Relaxed structures from a DFT study of AlMe3 adsorbed on fluorinated rutile GeO2(110), with 5.6 terminal F and 5.6 bridging F per nm²

They can include metastable forms and reference structures, such as a clean host or a free molecule. Learned potentials proposed many of the starting structures, and made any amorphous part.

A slab (AlC3F24Ge48H9O84), relaxed in r2SCAN+rVV10 with the first 78 atoms held:
169
Lattice="10.6193 0 0 3.3333 10.0826 0 0 0 34" pbc="T T F"
F 0.001 0 5
F 2.326 1.68 5
F 4.652 3.361 5
F 6.977 5.042 5
F 9.302 6.722 5
F 11.627 8.402 5
F 6.473 0.841 5.663
F 8.798 2.521 5.663
F 11.123 4.201 5.662
F 2.83 5.882 5.662
F 5.155 7.562 5.662
F 7.481 9.243 5.663
Ge 0 0.001 6.717
Ge 2.326 1.681 6.717
Ge 4.651 3.361 6.717
Ge 6.977 5.042 6.717
Ge 9.302 6.722 6.717
Ge 11.627 8.403 6.717
O 8.725 0.173 6.83
O 4.22 1.508 6.831
O 11.05 1.853 6.83
O 6.546 3.189 6.831
O 2.756 3.534 6.83
O 8.871 4.869 6.831
O 5.082 5.214 6.83
O 11.197 6.55 6.83
O 7.407 6.895 6.83
O 2.903 8.23 6.83
O 9.733 8.575 6.83
O 5.228 9.91 6.83
Ge 5.31 0.001 6.934
Ge 7.635 1.681 6.933
Ge 9.961 3.361 6.933
Ge 1.667 5.042 6.933
Ge 3.992 6.722 6.933
Ge 6.318 8.403 6.933
O 6.473 0.841 8.081
O 8.798 2.521 8.082
O 11.123 4.201 8.081
O 2.829 5.882 8.081
O 5.155 7.562 8.081
O 7.48 9.243 8.081
O 0.001 0 8.687
O 2.326 1.681 8.687
O 4.651 3.361 8.687
O 6.977 5.042 8.687
O 9.302 6.722 8.687
O 11.628 8.402 8.687
Ge 1.163 0.841 9.883
Ge 3.489 2.521 9.883
Ge 5.814 4.201 9.883
Ge 8.139 5.882 9.883
Ge 10.465 7.562 9.883
Ge 12.79 9.243 9.883
O 8.341 0.704 9.957
Ge 6.473 0.841 10.008
O 4.604 0.977 9.957
O 10.666 2.385 9.957
Ge 8.798 2.521 10.009
O 6.93 2.657 9.957
O 2.373 4.065 9.957
Ge 11.123 4.201 10.009
O 9.255 4.338 9.958
O 4.698 5.745 9.957
Ge 2.83 5.882 10.008
O 11.581 6.018 9.957
O 7.023 7.426 9.957
Ge 5.155 7.562 10.008
O 3.287 7.699 9.958
O 9.349 9.106 9.957
Ge 7.481 9.243 10.008
O 5.612 9.379 9.957
O 0 0.001 11.112
O 2.326 1.681 11.112
O 4.651 3.361 11.112
O 6.976 5.042 11.112
O 9.302 6.722 11.112
O 11.627 8.403 11.112
O 6.469 0.838 11.889
O 8.797 2.521 11.887
O 11.127 4.204 11.89
O 2.831 5.883 11.891
O 5.155 7.562 11.891
O 7.48 9.242 11.891
Ge 0.001 0.001 12.985
O 8.75 0.139 13.046
Ge 2.325 1.681 12.986
O 11.075 1.819 13.045
O 6.521 3.223 13.046
Ge 4.651 3.361 12.985
O 8.846 4.903 13.045
Ge 6.977 5.042 12.985
O 5.109 5.177 13.05
O 11.171 6.585 13.05
Ge 9.302 6.721 12.986
O 7.434 6.857 13.049
O 2.876 8.268 13.049
Ge 11.627 8.403 12.985
O 5.201 9.948 13.049
O 4.194 1.544 13.05
Ge 7.63 1.677 13.102
Ge 9.964 3.364 13.1
O 2.783 3.498 13.05
Ge 1.671 5.044 13.116
Ge 3.994 6.723 13.116
Ge 6.317 8.402 13.116
O 9.759 8.538 13.05
Ge 8.64 10.081 13.118
O 6.476 0.843 14.319
O 8.799 2.522 14.305
O 11.118 4.198 14.319
O 2.83 5.882 14.319
O 5.155 7.563 14.318
O 7.48 9.242 14.32
O 10.616 0.008 14.924
O 2.316 1.686 14.925
O 4.658 3.356 14.924
O 6.982 5.036 14.924
O 9.304 6.711 14.925
O 11.624 8.411 14.924
Ge 1.166 0.834 16.073
Ge 3.489 2.52 16.067
Ge 5.811 4.207 16.067
Ge 8.134 5.887 16.073
Ge 10.464 7.563 16.067
Ge 12.795 9.238 16.067
O 8.375 0.683 16.195
O 4.579 1.014 16.178
O 10.676 2.346 16.208
Ge 8.797 2.521 16.216
O 6.92 2.696 16.195
O 2.398 4.029 16.176
O 9.221 4.359 16.208
O 4.723 5.71 16.175
O 11.554 6.054 16.176
O 7.049 7.39 16.178
O 3.261 7.734 16.175
O 9.376 9.071 16.178
O 5.586 9.415 16.178
Ge 6.469 0.838 16.275
Ge 11.129 4.205 16.267
Ge 2.831 5.883 16.282
Ge 5.155 7.562 16.283
Ge 7.479 9.242 16.285
F 2.324 1.683 17.346
F 4.658 3.361 17.344
F 6.969 5.042 17.347
F 9.303 6.72 17.346
F 11.63 8.409 17.344
F 3.331 10.075 17.347
F 6.482 0.847 17.998
F 8.769 2.5 18.04
F 11.125 4.203 17.993
F 2.826 5.879 18.002
F 5.153 7.561 18.002
F 7.484 9.245 18.004
H 1.001 2.364 19.589
H 9.529 5.252 19.586
H 10.818 0.8 19.861
Al 9.117 2.753 19.915
H 7.793 4.98 19.863
C 10.843 1.849 20.163
C 8.799 4.676 20.162
H 7.706 0.627 20.428
H 6.654 2.083 20.427
C 7.614 1.669 20.729
H 11.144 1.87 21.214
H 8.915 4.955 21.213
H 7.768 1.782 21.805

A slab (AlC3F24Ge48H9O84), relaxed in r2SCAN+rVV10 with the first 78 atoms held:
169
Lattice="10.6193 0 0 3.3333 10.0826 0 0 0 34" pbc="T T F"
F 0.001 0 5
F 2.326 1.68 5
F 4.652 3.361 5
F 6.977 5.042 5
F 9.302 6.722 5
F 11.627 8.402 5
F 6.473 0.841 5.663
F 8.798 2.521 5.663
F 11.123 4.201 5.662
F 2.83 5.882 5.662
F 5.155 7.562 5.662
F 7.481 9.243 5.663
Ge 0 0.001 6.717
Ge 2.326 1.681 6.717
Ge 4.651 3.361 6.717
Ge 6.977 5.042 6.717
Ge 9.302 6.722 6.717
Ge 11.627 8.403 6.717
O 8.725 0.173 6.83
O 4.22 1.508 6.831
O 11.05 1.853 6.83
O 6.546 3.189 6.831
O 2.756 3.534 6.83
O 8.871 4.869 6.831
O 5.082 5.214 6.83
O 11.197 6.55 6.83
O 7.407 6.895 6.83
O 2.903 8.23 6.83
O 9.733 8.575 6.83
O 5.228 9.91 6.83
Ge 5.31 0.001 6.934
Ge 7.635 1.681 6.933
Ge 9.961 3.361 6.933
Ge 1.667 5.042 6.933
Ge 3.992 6.722 6.933
Ge 6.318 8.403 6.933
O 6.473 0.841 8.081
O 8.798 2.521 8.082
O 11.123 4.201 8.081
O 2.829 5.882 8.081
O 5.155 7.562 8.081
O 7.48 9.243 8.081
O 0.001 0 8.687
O 2.326 1.681 8.687
O 4.651 3.361 8.687
O 6.977 5.042 8.687
O 9.302 6.722 8.687
O 11.628 8.402 8.687
Ge 1.163 0.841 9.883
Ge 3.489 2.521 9.883
Ge 5.814 4.201 9.883
Ge 8.139 5.882 9.883
Ge 10.465 7.562 9.883
Ge 12.79 9.243 9.883
O 8.341 0.704 9.957
Ge 6.473 0.841 10.008
O 4.604 0.977 9.957
O 10.666 2.385 9.957
Ge 8.798 2.521 10.009
O 6.93 2.657 9.957
O 2.373 4.065 9.957
Ge 11.123 4.201 10.009
O 9.255 4.338 9.958
O 4.698 5.745 9.957
Ge 2.83 5.882 10.008
O 11.581 6.018 9.957
O 7.023 7.426 9.957
Ge 5.155 7.562 10.008
O 3.287 7.699 9.958
O 9.349 9.106 9.957
Ge 7.481 9.243 10.008
O 5.612 9.379 9.957
O 0 0.001 11.112
O 2.326 1.681 11.112
O 4.651 3.361 11.112
O 6.976 5.042 11.112
O 9.302 6.722 11.112
O 11.627 8.403 11.112
O 6.472 0.841 11.89
O 8.797 2.52 11.891
O 11.12 4.199 11.89
O 2.83 5.882 11.887
O 5.159 7.565 11.89
O 7.481 9.243 11.891
Ge 0 0 12.985
O 8.752 0.136 13.05
O 4.193 1.546 13.049
Ge 2.326 1.682 12.986
O 6.518 3.226 13.05
Ge 4.651 3.361 12.985
O 2.781 3.5 13.045
Ge 6.976 5.042 12.985
O 5.106 5.18 13.046
O 11.172 6.584 13.045
Ge 9.302 6.722 12.986
O 2.877 8.264 13.046
Ge 11.627 8.403 12.985
O 9.76 8.538 13.049
Ge 5.31 0.001 13.116
Ge 7.634 1.68 13.116
O 11.076 1.818 13.05
Ge 9.957 3.359 13.117
O 8.845 4.905 13.05
Ge 12.283 5.039 13.099
Ge 3.997 6.726 13.101
O 7.434 6.859 13.05
Ge 6.321 8.405 13.118
O 5.202 9.947 13.05
O 6.472 0.841 14.318
O 8.797 2.521 14.319
O 11.128 4.206 14.319
O 2.828 5.881 14.305
O 5.151 7.56 14.319
O 7.481 9.243 14.32
O 2.323 1.692 14.925
O 4.644 3.367 14.924
O 6.969 5.048 14.924
O 9.311 6.717 14.925
O 11.63 8.396 14.924
O 3.336 10.075 14.924
Ge 1.163 0.841 16.067
Ge 3.493 2.517 16.073
Ge 5.816 4.196 16.066
Ge 8.139 5.883 16.067
Ge 10.461 7.569 16.073
Ge 12.785 9.248 16.067
O 8.366 0.67 16.175
O 4.578 1.013 16.178
O 10.693 2.349 16.177
O 6.904 2.693 16.175
O 2.406 4.045 16.208
O 9.228 4.375 16.175
O 4.708 5.707 16.195
Ge 2.83 5.883 16.216
O 11.571 6.058 16.208
O 7.048 7.39 16.178
O 3.252 7.721 16.195
O 9.374 9.072 16.179
O 5.584 9.415 16.178
Ge 6.472 0.842 16.283
Ge 8.796 2.521 16.282
Ge 11.117 4.199 16.267
Ge 5.158 7.566 16.274
Ge 7.481 9.244 16.285
F 2.324 1.684 17.346
F 4.659 3.362 17.347
F 6.969 5.042 17.344
F 9.303 6.721 17.346
F 11.629 8.411 17.348
F 3.33 10.077 17.344
F 6.474 0.844 18.002
F 8.801 2.525 18.002
F 11.119 4.203 17.993
F 2.86 5.901 18.04
F 5.145 7.556 17.998
F 7.476 9.241 18.004
H 2.059 3.156 19.585
H 10.639 6.077 19.582
H 3.806 3.397 19.834
Al 2.516 5.643 19.914
H 11.463 7.621 19.887
C 2.81 3.713 20.152
C 11.424 6.565 20.168
H 5.001 6.258 20.412
H 3.973 7.73 20.44
C 4.05 6.683 20.728
H 2.706 3.433 21.204
H 11.113 6.53 21.216
H 3.906 6.559 21.803

A slab (AlC3F24Ge48H9O84), relaxed in r2SCAN+rVV10 with the first 78 atoms held:
169
Lattice="10.6193 0 0 3.3333 10.0826 0 0 0 34" pbc="T T F"
F 0.001 0 5
F 2.326 1.68 5
F 4.652 3.361 5
F 6.977 5.042 5
F 9.302 6.722 5
F 11.627 8.402 5
F 6.473 0.841 5.663
F 8.798 2.521 5.663
F 11.123 4.201 5.662
F 2.83 5.882 5.662
F 5.155 7.562 5.662
F 7.481 9.243 5.663
Ge 0 0.001 6.717
Ge 2.326 1.681 6.717
Ge 4.651 3.361 6.717
Ge 6.977 5.042 6.717
Ge 9.302 6.722 6.717
Ge 11.627 8.403 6.717
O 8.725 0.173 6.83
O 4.22 1.508 6.831
O 11.05 1.853 6.83
O 6.546 3.189 6.831
O 2.756 3.534 6.83
O 8.871 4.869 6.831
O 5.082 5.214 6.83
O 11.197 6.55 6.83
O 7.407 6.895 6.83
O 2.903 8.23 6.83
O 9.733 8.575 6.83
O 5.228 9.91 6.83
Ge 5.31 0.001 6.934
Ge 7.635 1.681 6.933
Ge 9.961 3.361 6.933
Ge 1.667 5.042 6.933
Ge 3.992 6.722 6.933
Ge 6.318 8.403 6.933
O 6.473 0.841 8.081
O 8.798 2.521 8.082
O 11.123 4.201 8.081
O 2.829 5.882 8.081
O 5.155 7.562 8.081
O 7.48 9.243 8.081
O 0.001 0 8.687
O 2.326 1.681 8.687
O 4.651 3.361 8.687
O 6.977 5.042 8.687
O 9.302 6.722 8.687
O 11.628 8.402 8.687
Ge 1.163 0.841 9.883
Ge 3.489 2.521 9.883
Ge 5.814 4.201 9.883
Ge 8.139 5.882 9.883
Ge 10.465 7.562 9.883
Ge 12.79 9.243 9.883
O 8.341 0.704 9.957
Ge 6.473 0.841 10.008
O 4.604 0.977 9.957
O 10.666 2.385 9.957
Ge 8.798 2.521 10.009
O 6.93 2.657 9.957
O 2.373 4.065 9.957
Ge 11.123 4.201 10.009
O 9.255 4.338 9.958
O 4.698 5.745 9.957
Ge 2.83 5.882 10.008
O 11.581 6.018 9.957
O 7.023 7.426 9.957
Ge 5.155 7.562 10.008
O 3.287 7.699 9.958
O 9.349 9.106 9.957
Ge 7.481 9.243 10.008
O 5.612 9.379 9.957
O 0 0.001 11.112
O 2.326 1.681 11.112
O 4.651 3.361 11.112
O 6.976 5.042 11.112
O 9.302 6.722 11.112
O 11.627 8.403 11.112
O 6.472 0.84 11.891
O 8.795 2.518 11.89
O 11.123 4.201 11.887
O 2.833 5.884 11.89
O 5.156 7.563 11.891
O 7.481 9.243 11.89
Ge 0 0.001 12.985
O 4.193 1.545 13.049
Ge 2.326 1.681 12.984
O 11.076 1.819 13.046
Ge 4.651 3.361 12.986
O 2.781 3.499 13.045
O 8.847 4.903 13.046
Ge 6.977 5.041 12.985
O 11.172 6.583 13.045
Ge 9.302 6.722 12.985
O 7.435 6.857 13.05
O 2.877 8.266 13.05
Ge 11.627 8.402 12.986
O 9.76 8.537 13.049
O 5.201 9.948 13.049
Ge 5.309 0 13.116
O 8.751 0.136 13.051
Ge 7.632 1.678 13.118
O 6.519 3.225 13.05
Ge 9.956 3.358 13.102
Ge 1.671 5.044 13.099
O 5.108 5.178 13.05
Ge 3.996 6.725 13.116
Ge 6.319 8.403 13.116
O 6.472 0.84 14.32
O 8.802 2.524 14.319
O 11.125 4.202 14.305
O 2.825 5.878 14.319
O 5.156 7.562 14.318
O 7.481 9.243 14.318
O 10.617 0.008 14.924
O 2.323 1.688 14.924
O 4.642 3.366 14.925
O 6.984 5.036 14.924
O 9.308 6.716 14.924
O 11.63 8.391 14.925
Ge 1.168 0.835 16.066
Ge 3.492 2.514 16.073
Ge 5.814 4.2 16.067
Ge 8.137 5.887 16.067
Ge 10.46 7.567 16.073
Ge 12.79 9.243 16.067
O 8.368 0.668 16.178
O 4.579 1.012 16.178
O 10.7 2.362 16.194
O 6.905 2.694 16.178
O 2.383 4.026 16.207
Ge 11.123 4.2 16.216
O 9.246 4.376 16.197
O 4.724 5.709 16.176
O 11.546 6.038 16.208
O 7.049 7.39 16.175
O 3.26 7.735 16.175
O 9.375 9.07 16.179
O 5.587 9.414 16.175
Ge 6.472 0.84 16.285
Ge 8.795 2.518 16.275
Ge 2.835 5.886 16.267
Ge 5.157 7.563 16.282
Ge 7.481 9.242 16.283
F 0.003 0.006 17.344
F 2.323 1.673 17.347
F 4.65 3.363 17.346
F 6.984 5.042 17.344
F 9.295 6.722 17.348
F 11.629 8.399 17.346
F 6.476 0.843 18.004
F 8.808 2.527 17.998
F 11.1 4.175 18.04
F 2.829 5.885 17.993
F 5.152 7.56 18.002
F 7.478 9.242 18.002
H 3.351 4.085 19.588
H 11.816 6.92 19.596
H 2.586 2.493 19.824
Al 11.46 4.409 19.915
H 10.094 6.608 19.902
C 2.589 3.535 20.149
C 11.111 6.32 20.18
H 10.12 2.225 20.397
H 9.032 3.653 20.451
C 10.008 3.256 20.726
H 2.882 3.542 21.202
H 11.241 6.599 21.23
H 10.179 3.343 21.801

A slab (AlC3F24Ge48H9O84), relaxed in r2SCAN+rVV10 with the first 78 atoms held:
169
Lattice="10.6193 0 0 3.3333 10.0826 0 0 0 34" pbc="T T F"
F 0.001 0 5
F 2.326 1.68 5
F 4.652 3.361 5
F 6.977 5.042 5
F 9.302 6.722 5
F 11.627 8.402 5
F 6.473 0.841 5.663
F 8.798 2.521 5.663
F 11.123 4.201 5.662
F 2.83 5.882 5.662
F 5.155 7.562 5.662
F 7.481 9.243 5.663
Ge 0 0.001 6.717
Ge 2.326 1.681 6.717
Ge 4.651 3.361 6.717
Ge 6.977 5.042 6.717
Ge 9.302 6.722 6.717
Ge 11.627 8.403 6.717
O 8.725 0.173 6.83
O 4.22 1.508 6.831
O 11.05 1.853 6.83
O 6.546 3.189 6.831
O 2.756 3.534 6.83
O 8.871 4.869 6.831
O 5.082 5.214 6.83
O 11.197 6.55 6.83
O 7.407 6.895 6.83
O 2.903 8.23 6.83
O 9.733 8.575 6.83
O 5.228 9.91 6.83
Ge 5.31 0.001 6.934
Ge 7.635 1.681 6.933
Ge 9.961 3.361 6.933
Ge 1.667 5.042 6.933
Ge 3.992 6.722 6.933
Ge 6.318 8.403 6.933
O 6.473 0.841 8.081
O 8.798 2.521 8.082
O 11.123 4.201 8.081
O 2.829 5.882 8.081
O 5.155 7.562 8.081
O 7.48 9.243 8.081
O 0.001 0 8.687
O 2.326 1.681 8.687
O 4.651 3.361 8.687
O 6.977 5.042 8.687
O 9.302 6.722 8.687
O 11.628 8.402 8.687
Ge 1.163 0.841 9.883
Ge 3.489 2.521 9.883
Ge 5.814 4.201 9.883
Ge 8.139 5.882 9.883
Ge 10.465 7.562 9.883
Ge 12.79 9.243 9.883
O 8.341 0.704 9.957
Ge 6.473 0.841 10.008
O 4.604 0.977 9.957
O 10.666 2.385 9.957
Ge 8.798 2.521 10.009
O 6.93 2.657 9.957
O 2.373 4.065 9.957
Ge 11.123 4.201 10.009
O 9.255 4.338 9.958
O 4.698 5.745 9.957
Ge 2.83 5.882 10.008
O 11.581 6.018 9.957
O 7.023 7.426 9.957
Ge 5.155 7.562 10.008
O 3.287 7.699 9.958
O 9.349 9.106 9.957
Ge 7.481 9.243 10.008
O 5.612 9.379 9.957
O 0 0.001 11.112
O 2.326 1.681 11.112
O 4.651 3.361 11.112
O 6.976 5.042 11.112
O 9.302 6.722 11.112
O 11.627 8.403 11.112
O 6.458 0.837 11.898
O 8.785 2.517 11.891
O 11.131 4.212 11.891
O 2.837 5.894 11.899
O 5.152 7.569 11.904
O 7.475 9.247 11.904
Ge 10.616 0.005 12.978
Ge 2.322 1.686 12.979
Ge 4.65 3.364 12.989
Ge 6.974 5.045 12.985
Ge 9.3 6.726 12.985
Ge 11.625 8.404 12.989
O 8.746 0.144 13.066
O 4.187 1.549 13.088
Ge 7.614 1.665 13.101
O 11.069 1.828 13.052
O 6.524 3.222 13.078
Ge 9.958 3.366 13.055
O 2.777 3.504 13.066
O 8.849 4.899 13.068
Ge 1.688 5.057 13.102
O 5.108 5.18 13.073
O 11.171 6.58 13.078
Ge 3.997 6.73 13.136
O 7.435 6.857 13.073
O 2.875 8.275 13.088
Ge 6.317 8.403 13.126
O 9.757 8.54 13.073
O 5.195 9.956 13.092
Ge 8.634 10.081 13.135
O 8.829 2.517 14.321
O 11.118 4.171 14.323
O 5.156 7.564 14.35
O 7.478 9.242 14.35
O 6.478 0.848 14.354
O 2.821 5.879 14.356
O 10.587 0.062 14.972
O 2.278 1.732 14.972
O 4.637 3.381 14.96
O 6.987 5.031 14.959
O 9.309 6.708 14.96
O 11.614 8.419 14.96
Ge 1.206 0.782 16.086
Ge 3.49 2.531 16.107
Ge 5.793 4.232 16.104
Ge 8.113 5.918 16.102
Ge 10.442 7.592 16.106
Ge 12.78 9.244 16.106
O 4.569 1.021 16.213
Ge 8.724 2.543 16.155
Ge 11.124 4.278 16.159
O 4.712 5.725 16.233
O 7.039 7.405 16.222
O 3.257 7.747 16.214
O 9.364 9.087 16.234
O 5.594 9.404 16.21
O 8.366 0.712 16.273
Ge 6.447 0.845 16.326
O 6.9 2.714 16.261
O 2.356 4.043 16.28
O 9.242 4.355 16.277
Ge 2.834 5.907 16.328
O 11.536 6.064 16.267
Ge 5.152 7.562 16.311
Ge 7.482 9.246 16.311
O 10.693 2.35 16.546
F 2.347 1.677 17.431
F 4.642 3.378 17.401
F 6.976 5.056 17.4
F 9.29 6.727 17.404
F 11.616 8.419 17.401
F 3.33 10.064 17.431
F 5.143 7.582 18.04
F 7.463 9.265 18.04
F 6.469 0.878 18.059
F 2.803 5.896 18.06
F 8.829 2.548 18.165
F 11.065 4.179 18.187
Al 10.533 2.557 18.523
H 8.809 4.951 19.48
H 1.301 0.821 19.738
H 6.853 3.329 19.72
C 0.584 1.591 20.024
H 6.39 4.97 20.174
C 7.035 4.131 20.438
C 8.498 4.554 20.449
H 10.383 1.101 20.553
H 1.083 2.268 20.722
H 9.153 3.714 20.71
H 8.688 5.336 21.185
H 6.725 3.769 21.42

A slab (AlC3F24Ge48H9O84), relaxed in r2SCAN+rVV10 with the first 78 atoms held:
169
Lattice="10.6193 0 0 3.3333 10.0826 0 0 0 34" pbc="T T F"
F 0.001 0 5
F 2.326 1.68 5
F 4.652 3.361 5
F 6.977 5.042 5
F 9.302 6.722 5
F 11.627 8.402 5
F 6.473 0.841 5.663
F 8.798 2.521 5.663
F 11.123 4.201 5.662
F 2.83 5.882 5.662
F 5.155 7.562 5.662
F 7.481 9.243 5.663
Ge 0 0.001 6.717
Ge 2.326 1.681 6.717
Ge 4.651 3.361 6.717
Ge 6.977 5.042 6.717
Ge 9.302 6.722 6.717
Ge 11.627 8.403 6.717
O 8.725 0.173 6.83
O 4.22 1.508 6.831
O 11.05 1.853 6.83
O 6.546 3.189 6.831
O 2.756 3.534 6.83
O 8.871 4.869 6.831
O 5.082 5.214 6.83
O 11.197 6.55 6.83
O 7.407 6.895 6.83
O 2.903 8.23 6.83
O 9.733 8.575 6.83
O 5.228 9.91 6.83
Ge 5.31 0.001 6.934
Ge 7.635 1.681 6.933
Ge 9.961 3.361 6.933
Ge 1.667 5.042 6.933
Ge 3.992 6.722 6.933
Ge 6.318 8.403 6.933
O 6.473 0.841 8.081
O 8.798 2.521 8.082
O 11.123 4.201 8.081
O 2.829 5.882 8.081
O 5.155 7.562 8.081
O 7.48 9.243 8.081
O 0.001 0 8.687
O 2.326 1.681 8.687
O 4.651 3.361 8.687
O 6.977 5.042 8.687
O 9.302 6.722 8.687
O 11.628 8.402 8.687
Ge 1.163 0.841 9.883
Ge 3.489 2.521 9.883
Ge 5.814 4.201 9.883
Ge 8.139 5.882 9.883
Ge 10.465 7.562 9.883
Ge 12.79 9.243 9.883
O 8.341 0.704 9.957
Ge 6.473 0.841 10.008
O 4.604 0.977 9.957
O 10.666 2.385 9.957
Ge 8.798 2.521 10.009
O 6.93 2.657 9.957
O 2.373 4.065 9.957
Ge 11.123 4.201 10.009
O 9.255 4.338 9.958
O 4.698 5.745 9.957
Ge 2.83 5.882 10.008
O 11.581 6.018 9.957
O 7.023 7.426 9.957
Ge 5.155 7.562 10.008
O 3.287 7.699 9.958
O 9.349 9.106 9.957
Ge 7.481 9.243 10.008
O 5.612 9.379 9.957
O 0 0.001 11.112
O 2.326 1.681 11.112
O 4.651 3.361 11.112
O 6.976 5.042 11.112
O 9.302 6.722 11.112
O 11.627 8.403 11.112
O 6.473 0.84 11.899
O 8.793 2.517 11.897
O 11.118 4.197 11.889
O 2.835 5.885 11.888
O 5.162 7.566 11.896
O 7.481 9.243 11.899
Ge 0.001 0 12.985
Ge 2.326 1.68 12.983
Ge 4.652 3.361 12.983
Ge 6.977 5.041 12.985
Ge 9.301 6.722 12.983
Ge 11.628 8.403 12.983
Ge 5.31 0 13.121
O 8.752 0.136 13.063
O 4.192 1.547 13.063
Ge 7.632 1.678 13.127
O 11.075 1.818 13.059
O 6.519 3.226 13.063
Ge 9.95 3.353 13.107
O 2.78 3.501 13.054
O 8.846 4.903 13.059
Ge 1.666 5.041 13.079
O 5.107 5.18 13.059
O 11.174 6.581 13.053
Ge 4.004 6.73 13.102
O 7.434 6.857 13.063
O 2.879 8.264 13.058
Ge 6.322 8.405 13.127
O 9.761 8.536 13.063
O 5.201 9.947 13.063
O 6.473 0.84 14.335
O 8.804 2.525 14.34
O 11.127 4.204 14.31
O 2.827 5.88 14.306
O 5.148 7.557 14.339
O 7.48 9.242 14.336
O 2.318 1.69 14.938
O 4.644 3.371 14.939
O 6.976 5.042 14.945
O 9.309 6.711 14.938
O 11.636 8.391 14.939
O 3.335 10.081 14.945
Ge 1.169 0.835 16.085
Ge 3.5 2.504 16.076
Ge 5.819 4.193 16.083
Ge 8.137 5.888 16.085
Ge 10.453 7.578 16.076
Ge 12.784 9.249 16.084
O 8.369 0.672 16.204
O 4.581 1.009 16.195
O 10.706 2.369 16.235
O 6.909 2.693 16.205
O 2.394 4.039 16.218
Ge 11.122 4.2 16.2
O 9.254 4.379 16.235
O 4.697 5.702 16.238
Ge 2.83 5.881 16.186
O 11.564 6.045 16.218
O 7.044 7.388 16.207
O 3.246 7.71 16.239
O 9.373 9.073 16.194
O 5.583 9.409 16.207
Ge 6.473 0.84 16.295
Ge 8.796 2.519 16.303
Ge 5.157 7.563 16.301
Ge 7.481 9.242 16.296
F 2.333 1.686 17.369
F 4.647 3.356 17.37
F 6.975 5.041 17.371
F 9.31 6.727 17.369
F 11.622 8.399 17.37
F 3.333 10.081 17.371
F 6.474 0.841 18.02
F 8.819 2.535 18.032
F 5.132 7.544 18.033
F 7.479 9.241 18.02
F 11.209 4.263 18.055
F 2.744 5.817 18.068
Al 1.691 5.053 19.385
H 3.493 3.224 19.687
H 11.157 7.343 19.693
H 1.881 2.595 20.005
H 10.044 6.019 20.012
C 2.527 3.469 20.137
C 11.079 6.35 20.143
H 4.492 5.913 20.283
H 3.407 7.42 20.296
C 3.668 6.461 20.717
H 2.702 3.577 21.21
H 11.24 6.48 21.215
H 3.324 6.205 21.709
